Relaxed crystal structures

ScHSe (P-6m2), relaxed in r2SCAN:
{"group": "P-6m2", "cell": {"a": 3.606, "c": 3.702}, "sites": [["Sc", "1a", 0, 0, 0], ["H", "1c", "1/3", "2/3", 0], ["Se", "1f", "2/3", "1/3", 0.5]]}

B2SeS (R3m), relaxed in r2SCAN:
{"group": "R3m", "cell": {"a": 3.162, "c": 21.846}, "sites": [["B", "3a", 0, 0, 0.0401], ["B", "3a", 0, 0, 0.9628], ["S", "3a", 0, 0, 0.7442], ["Se", "3a", 0, 0, 0.2532]]}
